Relaxed point defects in Ba3SiO (Pnma)

Each is one defect in a periodic cell, named by the atoms that it adds and removes. Nearby atoms may have rearranged, and its site needn't be the most stable one. Unless it was free, the lattice is the bulk crystal's, which may come from another functional.

Na in place of one Ba atom (Ba35NaO12Si12, charge -1), relaxed in r2SCAN+rVV10:
60
Lattice="7.5736 0 -7.5046 0 -10.6889 0 -7.5736 0 -15.0092" pbc="T T T"
O 0.003 -0.004 -22.501
Ba 0.135 -8.011 -21.984
Ba -1.59 -4.97 -20.338
Ba -1.602 -0.426 -20.346
Si 0.202 -2.727 -18.844
O -3.767 -0.009 -18.776
Si -0.235 -8.039 -18.728
Ba -3.875 -2.669 -18.2
Na 1.573 -10.135 -17.213
Ba 1.581 -5.822 -17.189
Ba -2.009 -10.236 -16.669
Ba -2.188 -5.735 -16.585
Ba -0.061 -2.624 -15.622
Si -4.024 -8.032 -15.064
Si 3.552 -7.993 -15.036
O 0 -5.343 -15.026
O -0.016 -0.007 -14.974
Si -3.546 -2.644 -14.945
Ba 0.181 -8.053 -14.499
Ba 2.194 -0.369 -13.547
Ba -5.375 -4.924 -13.411
Ba 2.173 -4.933 -13.428
Ba -5.465 -0.422 -13.27
Ba -1.655 -0.442 -12.874
Ba -1.622 -4.944 -12.845
Ba -3.754 -8.061 -11.772
Ba 3.93 -8.017 -11.781
O 3.783 -10.685 -11.267
O 3.789 -5.342 -11.252
Si 0.255 -2.688 -11.328
Si -0.28 -8.014 -11.199
O -3.806 -5.332 -11.243
O -3.763 -0.015 -11.249
Ba 3.628 -2.658 -10.725
Ba -4.03 -2.613 -10.633
Ba 1.594 -10.286 -9.686
Ba 1.582 -5.755 -9.695
Ba -2.262 -10.263 -9.089
Ba 5.426 -10.287 -9.103
Ba 5.378 -5.752 -9.093
Ba -2.193 -5.723 -9.108
Ba -0.121 -2.666 -8.076
Si 3.518 -8.029 -7.586
O -0.01 -10.687 -7.513
O 0.012 -5.339 -7.511
Si -3.478 -2.702 -7.375
Si 4.044 -2.662 -7.444
Ba 0.097 -8.013 -6.96
Ba 2.191 -4.925 -5.925
Ba 2.152 -0.418 -5.912
Ba -1.625 -0.424 -5.354
Ba -1.596 -4.944 -5.338
Ba 3.906 -8.027 -4.309
O 3.788 -5.35 -3.76
Si 0.263 -2.676 -3.824
Si -0.214 -8.047 -3.683
Ba 1.607 -5.758 -2.177
Ba 1.712 -10.292 -2.079
Ba -0.12 -2.676 -0.557
O 0.003 -5.341 -0.013

Na in place of one Ba atom (Ba35NaO12Si12, charge +1), loosely relaxed in r2SCAN+rVV10:
60
Lattice="7.5736 0 -7.5046 0 -10.6889 0 -7.5736 0 -15.0092" pbc="T T T"
Na 0.342 -7.624 -21.789
O 0.208 -2.504 -20.586
Ba -1.514 -4.787 -20.393
Ba -1.687 -0.402 -20.353
Si -0.158 -7.943 -18.842
Si 0.28 -2.518 -18.803
Ba -4.04 -2.679 -18.249
Ba 1.622 -5.711 -17.213
Ba 1.664 -10.164 -17.139
Ba -2.217 -5.735 -16.654
Ba -2.157 -10.258 -16.644
Ba -0.1 -2.628 -15.697
Si -4.093 -8.027 -15.185
O 0.004 -10.636 -15.068
Si 3.495 -7.961 -15.149
O -0.029 -5.278 -15.09
Si -3.533 -2.545 -15.009
Ba 0.11 -7.937 -14.495
Ba 2.154 -4.835 -13.449
Ba -5.472 -4.698 -13.44
Ba 2.122 -0.392 -13.426
Ba -5.472 -0.4 -13.302
Ba -1.636 -4.865 -12.924
Ba -1.644 -0.32 -12.95
Ba -3.801 -7.909 -11.945
Ba 3.826 -7.93 -11.923
O -3.82 -10.646 -11.356
Si 0.2 -2.618 -11.387
O 3.778 -10.595 -11.252
Si -0.306 -7.934 -11.27
O -3.813 -5.254 -11.33
O 3.779 -5.289 -11.284
Ba -3.724 -2.618 -10.682
Ba 3.698 -2.637 -10.71
Ba 1.545 -10.215 -9.748
Ba 1.569 -5.701 -9.741
Ba -2.166 -10.15 -9.21
Ba 5.366 -10.128 -9.236
Ba -2.192 -5.738 -9.159
Ba 5.403 -5.874 -9.096
Ba -0.152 -2.626 -8.111
Si 3.391 -8.02 -7.677
O -0.048 -10.629 -7.592
O -0.022 -5.285 -7.563
Si -3.564 -2.61 -7.468
Si 4.109 -2.587 -7.452
Ba 0.084 -7.943 -6.998
Ba 2.187 -4.869 -5.979
Ba 2.12 -0.344 -6.024
Ba -1.681 -0.35 -5.458
Ba -1.607 -4.88 -5.361
Ba 4.11 -7.918 -4.497
O 3.795 -10.629 -3.853
Si 0.233 -2.577 -3.947
Si -0.325 -8.022 -3.784
O 3.817 -5.314 -3.849
Ba 1.733 -10.148 -2.318
Ba 1.591 -5.926 -2.185
Ba -0.107 -2.769 -0.712
O 0.005 -5.251 -0.12

Na in place of one Ba atom (Ba35NaO12Si12, atomic moments summing to 0.3 μB), loosely relaxed in r2SCAN+rVV10:
60
Lattice="7.5736 0 -7.5046 0 -10.6889 0 -7.5736 0 -15.0092" pbc="T T T"
Na 0.339 -7.695 -21.807
O 0.199 -2.567 -20.565
Ba -1.527 -4.812 -20.417
Ba -1.644 -0.416 -20.389
Si -0.164 -7.945 -18.839
Si 0.256 -2.561 -18.785
Ba -4.009 -2.651 -18.254
Ba 1.659 -10.174 -17.163
Ba 1.634 -5.711 -17.206
Ba -2.148 -10.254 -16.683
Ba -2.196 -5.703 -16.667
Ba -0.093 -2.62 -15.692
Si -4.036 -7.989 -15.194
O 0.005 -10.63 -15.074
Si 3.502 -7.965 -15.144
O -0.009 -5.273 -15.084
Si -3.515 -2.561 -15.002
Ba 0.094 -7.937 -14.493
Ba 2.161 -4.837 -13.45
Ba -5.483 -4.72 -13.457
Ba 2.115 -0.384 -13.431
Ba -5.5 -0.453 -13.339
Ba -1.671 -0.318 -12.971
Ba -1.651 -4.88 -12.943
Ba -3.826 -7.927 -11.976
Ba 3.841 -7.937 -11.911
O -3.818 -10.636 -11.35
Si 0.192 -2.611 -11.39
O 3.778 -10.606 -11.272
Si -0.288 -7.938 -11.26
O -3.815 -5.261 -11.333
O 3.775 -5.284 -11.287
Ba -3.752 -2.612 -10.703
Ba 3.704 -2.622 -10.694
Ba 1.585 -10.212 -9.721
Ba 1.586 -5.691 -9.72
Ba -2.154 -10.151 -9.211
Ba 5.395 -10.081 -9.209
Ba -2.195 -5.738 -9.167
Ba 5.405 -5.854 -9.092
Ba -0.142 -2.623 -8.103
Si 3.397 -8.002 -7.66
O -0.042 -10.627 -7.586
O -0.033 -5.285 -7.566
Si -3.566 -2.604 -7.475
Si 4.056 -2.603 -7.452
Ba 0.079 -7.946 -7.004
Ba 2.18 -4.88 -5.964
Ba 2.123 -0.334 -5.99
Ba -1.618 -4.881 -5.37
Ba -1.674 -0.342 -5.443
Ba 4.072 -7.933 -4.467
Si 0.229 -2.587 -3.96
O 3.799 -10.623 -3.851
Si -0.31 -7.986 -3.791
O 3.817 -5.302 -3.846
Ba 1.711 -10.089 -2.258
Ba 1.607 -5.885 -2.166
Ba -0.164 -2.744 -0.718
O 0.008 -5.285 -0.108

Ag in place of one Ba atom (AgBa35O12Si12, charge -1), loosely relaxed in r2SCAN+rVV10:
60
Lattice="7.5736 0 -7.5046 0 -10.6889 0 -7.5736 0 -15.0092" pbc="T T T"
Ba -1.561 -0.266 -20.457
Ba -1.514 -5.131 -20.445
Si 0.206 -2.698 -18.856
Si -0.319 -8.019 -18.776
Ba -3.899 -2.687 -18.304
Ba 1.579 -5.74 -17.254
Ba 1.612 -10.269 -17.216
Ba -2.196 -10.261 -16.642
Ba -2.227 -5.767 -16.632
Ba -0.119 -2.674 -15.602
O 0.003 -10.67 -15.05
Si 3.51 -8.027 -15.144
Si -4.141 -8.048 -14.951
O 0.003 -5.357 -15.05
Si -3.453 -2.652 -15.015
Ba 0.145 -8.003 -14.465
Ba -5.411 -4.854 -13.525
Ba -5.476 -0.499 -13.479
Ba 2.175 -4.923 -13.408
Ba 2.126 -0.427 -13.387
Ag -6.401 -8.005 -13.321
Ba -1.62 -4.91 -12.872
Ba -1.671 -0.415 -12.91
Ba 3.876 -8.014 -11.844
Ba -3.516 -8.014 -11.713
O -3.779 -5.321 -11.267
Si 0.228 -2.659 -11.343
O -3.786 -0.024 -11.255
O 3.8 -10.668 -11.231
Si -0.192 -8.011 -11.237
O 3.799 -5.35 -11.233
Ba -3.933 -2.672 -10.737
Ba 3.687 -2.662 -10.675
Ba 1.61 -5.729 -9.658
Ba 1.657 -10.284 -9.624
Ba -2.156 -10.347 -9.104
Ba -2.203 -5.692 -9.083
Ba 5.481 -10.079 -9.033
Ba 5.432 -5.925 -9.029
Ba -0.096 -2.681 -8.038
Si 3.354 -8.017 -7.619
O -0.043 -5.336 -7.515
Si -3.565 -2.659 -7.463
O -0.036 -0.016 -7.514
Si 3.955 -2.67 -7.438
Ba 0.032 -8.013 -7.039
Ba 2.153 -4.967 -5.862
Ba 2.112 -0.398 -5.86
Ba -1.591 -4.944 -5.289
Ba -1.64 -0.398 -5.328
Ba 3.831 -8.029 -4.421
Si 0.262 -2.67 -3.966
Si -0.279 -8.016 -3.815
O 3.771 -10.65 -3.741
O 3.767 -5.413 -3.734
Ba 1.579 -10.126 -2.02
Ba 1.538 -5.949 -2.039
Ba -0.271 -2.682 -0.759
O -0.003 -5.138 -0.084
O -0.014 -0.214 -0.082

Ag in place of one Ba atom (AgBa35O12Si12, charge +1), loosely relaxed in r2SCAN+rVV10:
60
Lattice="7.5736 0 -7.5046 0 -10.6889 0 -7.5736 0 -15.0092" pbc="T T T"
O 0.178 -2.493 -20.583
Ba -1.501 -4.832 -20.515
Ba -1.667 -0.367 -20.335
Si -0.163 -7.924 -19.048
Si 0.231 -2.568 -18.81
Ba -4.013 -2.698 -18.302
Ba 1.598 -5.718 -17.256
Ba 1.61 -10.19 -17.192
Ba -2.263 -5.761 -16.68
Ba -2.241 -10.312 -16.612
Ba -0.098 -2.641 -15.716
Si 3.454 -7.972 -15.194
O -0.018 -10.624 -15.095
Si -4.226 -8.059 -15.105
O -0.057 -5.311 -15.134
Si -3.505 -2.596 -15.045
Ba 0.115 -7.935 -14.486
Ag -6.531 -8.138 -13.763
Ba -5.516 -4.772 -13.5
Ba 2.151 -4.822 -13.454
Ba 2.114 -0.377 -13.429
Ba -5.409 -0.542 -13.284
Ba -1.67 -4.848 -12.956
Ba -1.624 -0.344 -12.933
Ba -3.666 -7.939 -11.857
Ba 3.837 -7.914 -11.93
Si 0.202 -2.624 -11.402
Si -0.287 -7.93 -11.293
O -3.817 -5.271 -11.322
O 3.779 -5.26 -11.293
O -3.795 -0.004 -11.317
O 3.795 -10.565 -11.226
Ba -3.745 -2.647 -10.677
Ba 3.722 -2.593 -10.675
Ba 1.568 -10.195 -9.731
Ba 1.579 -5.671 -9.741
Ba -2.186 -10.214 -9.154
Ba 5.36 -9.982 -9.165
Ba 5.413 -5.834 -9.088
Ba -2.21 -5.706 -9.135
Ba -0.132 -2.614 -8.105
Si 3.314 -7.968 -7.708
O -0.056 -10.628 -7.588
O -0.043 -5.26 -7.572
Si -3.583 -2.59 -7.472
Si 4.074 -2.544 -7.434
Ba 0.034 -7.929 -7.049
Ba 2.168 -4.876 -5.977
Ba 2.099 -0.313 -6.011
Ba -1.615 -4.848 -5.36
Ba -1.672 -0.32 -5.421
Ba 4.044 -7.915 -4.551
Si 0.239 -2.552 -3.985
Si -0.34 -7.994 -3.85
O 3.808 -5.341 -3.852
O 3.784 -10.588 -3.837
Ba 1.679 -10.073 -2.322
Ba 1.536 -5.945 -2.11
Ba -0.123 -2.608 -0.745
O -0.026 -4.994 -0.238

Ag in place of one Ba atom (AgBa35O12Si12, charge -3), relaxed in r2SCAN+rVV10:
60
Lattice="7.5736 0 -7.5046 0 -10.6889 0 -7.5736 0 -15.0092" pbc="T T T"
Ag -0.223 -8.015 -21.372
Ba -1.561 -4.93 -20.486
Ba -1.591 -0.401 -20.498
Si -0.026 -8.026 -18.765
Si 0.151 -2.669 -18.761
Ba -3.938 -2.668 -18.246
Ba 1.656 -10.27 -17.057
Ba 1.611 -5.738 -17.107
Ba -2.094 -10.337 -16.695
Ba -2.126 -5.698 -16.693
Ba -0.102 -2.673 -15.494
Si -3.699 -8.002 -15.061
Si 3.565 -8.016 -15.087
O 0.004 -5.334 -14.96
O 0.001 -0.007 -14.953
Si -3.578 -2.672 -14.921
Ba 0.012 -8.003 -14.403
Ba -5.516 -5.216 -13.512
Ba 2.171 -4.929 -13.358
Ba -5.553 -0.197 -13.44
Ba 2.123 -0.422 -13.315
Ba -1.697 -4.925 -12.878
Ba -1.715 -0.407 -12.891
Ba -3.762 -8.02 -11.788
Ba 3.845 -8.017 -11.791
O -3.832 -5.357 -11.259
Si 0.245 -2.677 -11.34
O -3.824 -10.684 -11.25
O 3.816 -10.675 -11.199
Si -0.243 -8.034 -11.156
O 3.805 -5.357 -11.202
Ba -4.083 -2.674 -10.842
Ba 3.759 -2.678 -10.599
Ba 1.693 -10.305 -9.566
Ba 1.636 -5.739 -9.61
Ba -2.162 -10.344 -9.139
Ba -2.208 -5.7 -9.13
Ba 5.569 -9.991 -8.949
Ba 5.53 -6.024 -8.932
Ba -0.169 -2.682 -8.022
Si 3.236 -8.026 -7.635
O -0.057 -5.325 -7.517
Si -3.615 -2.656 -7.489
O -0.051 -0.028 -7.502
Si 3.995 -2.649 -7.376
Ba -0.05 -8.012 -7.075
Ba 2.15 -5.004 -5.87
Ba 2.084 -0.338 -5.819
Ba -1.625 -4.991 -5.301
Ba -1.647 -0.378 -5.31
Ba 4.137 -8.017 -4.477
Si 0.265 -2.69 -4.028
Si -0.298 -8.005 -3.854
O 3.787 -10.622 -3.753
O 3.794 -5.409 -3.774
Ba 1.67 -9.967 -1.954
Ba 1.607 -6.02 -2.03
Ba -0.088 -2.66 -0.84
O 0.039 -5.056 -0.098
O 0.05 -0.26 -0.084

Ag in place of one Ba atom (AgBa35O12Si12, charge -2, atomic moments summing to 0.3 μB), loosely relaxed in r2SCAN+rVV10:
60
Lattice="7.5736 0 -7.5046 0 -10.6889 0 -7.5736 0 -15.0092" pbc="T T T"
Ba -1.487 -5.138 -20.42
Ba -1.54 -0.241 -20.435
Si 0.214 -2.697 -18.857
Si -0.322 -8.043 -18.76
Ba -3.878 -2.684 -18.302
Ba 1.56 -5.738 -17.274
Ba 1.609 -10.288 -17.206
Ba -2.2 -10.256 -16.628
Ba -2.22 -5.775 -16.631
Ba -0.12 -2.674 -15.61
Si 3.542 -8.011 -15.139
O 0.01 -10.677 -15.037
O 0.017 -5.349 -15.047
Si -3.463 -2.65 -15.015
Si -4.117 -8.028 -14.938
Ba 0.155 -8.002 -14.482
Ba -5.407 -4.88 -13.524
Ba -5.471 -0.468 -13.468
Ba 2.183 -4.929 -13.421
Ba 2.118 -0.429 -13.377
Ag -6.398 -7.996 -13.297
Ba -1.627 -4.914 -12.884
Ba -1.677 -0.415 -12.913
Ba 3.875 -8.017 -11.833
Ba -3.495 -8.017 -11.703
O -3.774 -5.325 -11.263
Si 0.245 -2.667 -11.344
O 3.81 -10.67 -11.224
Si -0.167 -8.022 -11.244
O 3.805 -5.356 -11.231
O -3.78 -0.023 -11.248
Ba -3.951 -2.675 -10.747
Ba 3.684 -2.667 -10.691
Ba 1.607 -5.721 -9.663
Ba 1.656 -10.301 -9.621
Ba -2.171 -10.367 -9.092
Ba -2.204 -5.678 -9.088
Ba 5.495 -10.073 -9.031
Ba 5.436 -5.925 -9.02
Ba -0.083 -2.684 -8.03
Si 3.353 -8.024 -7.608
O -0.038 -5.337 -7.513
Si -3.551 -2.652 -7.462
Si 3.946 -2.675 -7.451
O -0.036 -0.019 -7.508
Ba 0.015 -8.013 -7.043
Ba 2.162 -4.969 -5.862
Ba 2.117 -0.395 -5.852
Ba -1.587 -4.963 -5.289
Ba -1.628 -0.391 -5.317
Ba 3.839 -8.023 -4.399
Si 0.262 -2.677 -3.952
Si -0.271 -8.019 -3.81
O 3.768 -10.646 -3.74
O 3.766 -5.406 -3.738
Ba 1.6 -10.12 -1.994
Ba 1.551 -5.943 -2.023
Ba -0.273 -2.679 -0.736
O -0.008 -5.137 -0.079
O -0.011 -0.212 -0.075

Ag in place of one Ba atom (AgBa35O12Si12, atomic moments summing to 0.3 μB), loosely relaxed in r2SCAN+rVV10:
60
Lattice="7.5736 0 -7.5046 0 -10.6889 0 -7.5736 0 -15.0092" pbc="T T T"
O 0.165 -2.565 -20.58
Ba -1.509 -4.878 -20.517
Ba -1.618 -0.371 -20.385
Si -0.194 -7.939 -19.008
Si 0.216 -2.607 -18.808
Ba -4.009 -2.667 -18.305
Ba 1.605 -5.726 -17.257
Ba 1.616 -10.184 -17.215
Ba -2.218 -10.282 -16.658
Ba -2.232 -5.733 -16.701
Ba -0.084 -2.632 -15.717
Si 3.466 -7.972 -15.189
O -0.01 -10.62 -15.103
Si -4.154 -8.003 -15.108
O -0.032 -5.303 -15.126
Si -3.483 -2.604 -15.048
Ba 0.109 -7.936 -14.49
Ag -6.488 -8.099 -13.726
Ba -5.524 -4.774 -13.508
Ba 2.149 -4.828 -13.452
Ba 2.108 -0.367 -13.432
Ba -5.46 -0.577 -13.338
Ba -1.675 -4.862 -12.969
Ba -1.652 -0.34 -12.958
Ba -3.673 -7.95 -11.871
Ba 3.837 -7.919 -11.927
Si 0.189 -2.615 -11.402
O -3.803 -10.683 -11.324
Si -0.271 -7.938 -11.283
O -3.815 -5.272 -11.321
O 3.771 -5.26 -11.297
O 3.792 -10.573 -11.249
Ba -3.755 -2.64 -10.695
Ba 3.717 -2.584 -10.688
Ba 1.599 -10.201 -9.707
Ba 1.585 -5.658 -9.728
Ba -2.173 -10.218 -9.168
Ba 5.409 -9.954 -9.149
Ba 5.408 -5.837 -9.091
Ba -2.207 -5.704 -9.147
Ba -0.111 -2.612 -8.09
Si 3.318 -7.954 -7.686
O -0.051 -10.626 -7.582
O -0.054 -5.263 -7.576
Si -3.58 -2.586 -7.476
Si 4.008 -2.573 -7.45
Ba 0.026 -7.932 -7.057
Ba 2.151 -4.888 -5.951
Ba 2.102 -0.309 -5.967
Ba -1.622 -4.858 -5.364
Ba -1.666 -0.313 -5.409
Ba 4.012 -7.927 -4.515
Si 0.232 -2.571 -3.999
Si -0.33 -7.963 -3.857
O 3.786 -10.585 -3.829
O 3.803 -5.325 -3.844
Ba 1.655 -10.022 -2.228
Ba 1.543 -5.916 -2.106
Ba -0.207 -2.624 -0.769
O -0.032 -5.057 -0.218

B in place of one Si atom (BBa36O12Si11, charge -1), loosely relaxed in r2SCAN+rVV10:
60
Lattice="7.5736 0 -7.5046 0 -10.6889 0 -7.5736 0 -15.0092" pbc="T T T"
Ba 0.098 -8.007 -21.937
Ba -1.643 -0.396 -20.37
Ba -1.594 -4.962 -20.335
Si 0.246 -2.676 -18.853
O -3.779 -0.007 -18.753
Si -0.251 -8.014 -18.684
O -3.782 -5.333 -18.749
Ba -3.903 -2.668 -18.176
Ba 1.641 -5.8 -17.153
Ba 1.713 -10.206 -17.101
Ba -2.113 -10.236 -16.589
Ba -2.174 -5.79 -16.562
Ba -0.133 -2.672 -15.589
B 3.407 -8.021 -15.159
Si -4.107 -8.025 -15.125
O 0 -5.327 -14.994
O 0.011 -0.007 -15.007
Si -3.522 -2.657 -14.92
Ba 0.322 -7.998 -14.482
Ba -5.399 -4.914 -13.399
Ba 2.183 -4.863 -13.42
Ba 2.134 -0.471 -13.401
Ba -5.452 -0.436 -13.371
Ba -1.567 -4.952 -12.776
Ba -1.608 -0.381 -12.82
Ba 3.865 -8.011 -12.117
Ba -3.665 -8.014 -11.871
Si 0.274 -2.666 -11.359
O 3.79 -10.677 -11.291
O 3.772 -5.353 -11.29
O -3.771 -10.671 -11.243
Si -0.254 -8.009 -11.221
O -3.798 -5.358 -11.247
Ba -3.846 -2.668 -10.675
Ba 3.666 -2.666 -10.7
Ba 1.618 -10.245 -9.674
Ba 1.561 -5.77 -9.703
Ba 5.41 -10.199 -9.156
Ba 5.355 -5.824 -9.137
Ba -2.252 -10.105 -8.979
Ba -2.316 -5.938 -8.971
Ba -0.187 -2.683 -8.139
O -0.004 -10.672 -7.512
Si 3.547 -8.025 -7.528
O -0.011 -5.357 -7.498
O 7.554 -5.343 -7.513
O 7.557 0 -7.508
Si -3.512 -2.656 -7.437
Si 4.042 -2.664 -7.447
Ba 0.219 -8.003 -6.903
Ba 2.19 -4.908 -5.919
Ba 2.138 -0.446 -5.905
Ba -1.624 -0.423 -5.362
Ba -1.581 -4.923 -5.332
Ba 3.918 -8.018 -4.275
Si 0.255 -2.673 -3.825
Si -0.25 -8.017 -3.668
Ba 1.59 -5.738 -2.167
Ba 1.642 -10.295 -2.129
Ba -0.168 -2.678 -0.585

B in place of one Si atom (BBa36O12Si11, charge +1), loosely relaxed in r2SCAN+rVV10:
60
Lattice="7.5736 0 -7.5046 0 -10.6889 0 -7.5736 0 -15.0092" pbc="T T T"
O -0.043 -10.686 -22.464
O -0.042 -5.342 -22.451
Ba 0.086 -7.995 -21.864
Ba -1.69 -0.427 -20.353
Ba -1.647 -4.91 -20.294
Si 0.269 -2.662 -18.866
Si -0.24 -8.012 -18.614
Ba -3.982 -2.651 -18.165
Ba 1.568 -10.561 -17.286
Ba 1.502 -5.477 -17.311
Ba -2.222 -10.247 -16.604
Ba -2.298 -5.736 -16.525
Ba -0.236 -2.696 -15.525
O 0.016 -0.031 -15.099
Si -4.095 -8.025 -15.045
O 0.016 -5.329 -15.019
Ba 0.309 -8.007 -14.938
Si -3.55 -2.658 -14.91
Ba -5.371 -4.924 -13.434
Ba -5.423 -0.397 -13.423
Ba 2.084 -4.822 -13.313
Ba 2.041 -0.474 -13.311
Ba -1.65 -0.296 -12.94
Ba -1.539 -5.19 -12.731
Si -0.027 -8.225 -11.805
Ba -3.61 -8.011 -11.78
Ba 3.748 -8.029 -11.694
Si 0.136 -2.654 -11.286
O -3.748 -10.647 -11.223
O -3.767 -5.352 -11.17
O 3.653 -5.36 -11.172
O 3.703 -0.005 -11.181
Ba -3.62 -2.68 -10.786
Ba 3.543 -2.672 -10.555
B -0.621 -7.898 -9.995
Ba 1.481 -10.247 -9.574
Ba 1.392 -5.796 -9.541
Ba 5.344 -10.26 -9.043
Ba -2.216 -10.211 -8.992
Ba 5.27 -5.761 -8.999
Ba -2.47 -5.817 -8.769
Ba -0.212 -2.689 -7.97
Si 3.425 -8.044 -7.53
O -0.164 -5.32 -7.377
Si -3.652 -2.632 -7.44
O -0.123 -0.042 -7.39
Si 3.987 -2.668 -7.336
Ba 0.124 -8.011 -6.808
Ba 2.083 -0.421 -5.851
Ba 2.122 -4.901 -5.83
Ba -1.697 -0.462 -5.235
Ba -1.646 -4.915 -5.147
Ba 3.907 -8.008 -4.267
Si 0.21 -2.671 -3.755
O 3.725 -10.665 -3.707
O 3.722 -5.346 -3.7
Si -0.437 -8.002 -3.567
Ba 1.551 -10.214 -2.103
Ba 1.503 -5.796 -2.132
Ba -0.166 -2.683 -0.506

B in place of one Si atom (BBa36O12Si11, charge +3), loosely relaxed in r2SCAN+rVV10:
60
Lattice="7.5736 0 -7.5046 0 -10.6889 0 -7.5736 0 -15.0092" pbc="T T T"
Ba -1.615 -0.387 -20.37
Ba -1.576 -4.936 -20.338
Si -0.455 -7.999 -18.817
Si 0.237 -2.67 -18.781
O -3.729 -10.662 -18.727
O -3.739 -5.363 -18.745
Ba -3.815 -2.663 -18.221
B 1.054 -7.979 -17.731
Ba 1.736 -5.133 -17.081
Ba 1.761 -0.166 -17.087
Ba -2.116 -10.238 -16.58
Ba -2.163 -5.765 -16.553
Ba -0.343 -2.665 -15.326
O -7.514 -10.678 -14.967
O 0.089 -10.654 -14.976
Si -3.979 -8.019 -14.995
O 0.078 -5.353 -14.955
O -7.51 -5.345 -14.953
Si -3.568 -2.66 -14.947
Ba 0.532 -7.998 -14.66
Ba -7.313 -8.007 -14.585
Ba -5.328 -4.893 -13.38
Ba -5.372 -0.452 -13.367
Ba 2.17 -4.776 -13.246
Ba 2.147 -0.609 -13.246
Ba -1.503 -5.251 -12.786
Ba -1.543 -0.066 -12.835
Ba -3.822 -8.014 -11.737
Ba 3.941 -8.02 -11.699
Si 0.218 -2.63 -11.326
O -3.697 -10.682 -11.209
Si -0.2 -7.992 -11.197
O -3.673 -5.35 -11.17
O 3.804 -5.338 -11.181
O 3.815 -0.017 -11.21
Ba -3.328 -2.683 -10.923
Ba 3.748 -2.677 -10.528
Ba 1.648 -10.28 -9.585
Ba 1.606 -5.768 -9.587
Ba 5.457 -10.272 -9.043
Ba -2.098 -10.249 -9.044
Ba 5.393 -5.767 -9.004
Ba -2.231 -5.937 -8.939
Ba -0.15 -2.708 -8.033
Si 3.513 -8.053 -7.562
Si -3.562 -2.654 -7.558
O -0.061 -5.381 -7.477
O -0.008 -0.013 -7.458
Si 4.126 -2.661 -7.326
Ba 0.22 -8.021 -6.815
Ba 2.218 -4.887 -5.879
Ba 2.164 -0.472 -5.877
Ba -1.586 -0.461 -5.274
Ba -1.563 -4.908 -5.234
Ba 3.73 -8.013 -4.319
Si 0.293 -2.684 -3.783
Si -0.225 -8.003 -3.57
Ba 1.634 -5.659 -2.154
Ba 1.67 -10.355 -2.136
Ba -0.064 -2.679 -0.523

B in place of one Si atom (BBa36O12Si11, atomic moments summing to 0.4 μB), loosely relaxed in r2SCAN+rVV10:
60
Lattice="7.5736 0 -7.5046 0 -10.6889 0 -7.5736 0 -15.0092" pbc="T T T"
O -0.043 -5.34 -22.456
Ba 0.073 -7.996 -21.88
Ba -1.681 -0.41 -20.355
Ba -1.642 -4.927 -20.293
Si 0.273 -2.668 -18.867
Si -0.233 -7.995 -18.62
Ba -3.985 -2.651 -18.177
Ba 1.56 -10.551 -17.287
Ba 1.523 -5.484 -17.28
Ba -2.215 -10.247 -16.604
Ba -2.282 -5.738 -16.527
Ba -0.238 -2.693 -15.524
O 0.013 -0.034 -15.104
Si -4.091 -8.023 -15.047
O -0.012 -5.324 -15.019
Ba 0.328 -8.004 -14.874
Si -3.565 -2.663 -14.929
Ba -5.37 -4.94 -13.431
Ba -5.421 -0.399 -13.42
Ba 2.049 -4.815 -13.277
Ba 2.051 -0.452 -13.325
Ba -1.632 -0.271 -12.921
Ba -1.516 -5.206 -12.698
Si 0.012 -8.188 -11.79
Ba -3.576 -8.013 -11.754
Ba 3.705 -8.015 -11.719
Si 0.123 -2.631 -11.276
O -3.762 -10.66 -11.236
O -3.774 -5.351 -11.185
O 3.668 -5.354 -11.169
O 3.695 0 -11.181
Ba -3.628 -2.689 -10.772
Ba 3.524 -2.671 -10.558
B -0.674 -7.887 -9.978
Ba 1.454 -10.243 -9.588
Ba 1.37 -5.815 -9.572
Ba 5.335 -10.258 -9.051
Ba -2.225 -10.256 -9.007
Ba 5.265 -5.756 -9.001
Ba -2.435 -5.842 -8.779
Ba -0.215 -2.698 -7.976
Si 3.431 -8.047 -7.529
O 7.529 0.001 -7.462
O -0.143 -5.316 -7.362
Si -3.644 -2.651 -7.425
O -0.122 -0.053 -7.385
Si 4.005 -2.659 -7.327
Ba 0.107 -8.015 -6.831
Ba 2.077 -0.411 -5.854
Ba 2.125 -4.915 -5.843
Ba -1.658 -4.908 -5.158
Ba -1.711 -0.469 -5.246
Ba 3.914 -8.006 -4.272
Si 0.205 -2.668 -3.762
O 3.731 -10.661 -3.711
O 3.727 -5.346 -3.704
Si -0.417 -8.005 -3.577
Ba 1.562 -10.229 -2.098
Ba 1.518 -5.78 -2.128
Ba -0.154 -2.683 -0.512
